Relaxed surfaces of Ga2MgTe4 (P-3m1)

Miller indices refer to the conventional cell with roughly a = 4.2 Å, c = 14.2 Å. A slab's termination, or an adsorbate's site, needn't be the most stable one. Unless it was free, the lattice is the bulk crystal's, which may come from another functional.

A (0001) slab (Ga2MgTe4), relaxed in r2SCAN+rVV10:
7
Lattice="4.2187 0 0 -2.1093 3.6535 0 0 0 24.778" pbc="T T F"
Te 0 2.436 7.16
Ga 2.109 1.218 8.341
Te 2.109 1.218 10.865
Mg 0 0 12.389
Te 0 2.436 13.913
Ga 0 2.436 16.437
Te 2.109 1.218 17.618
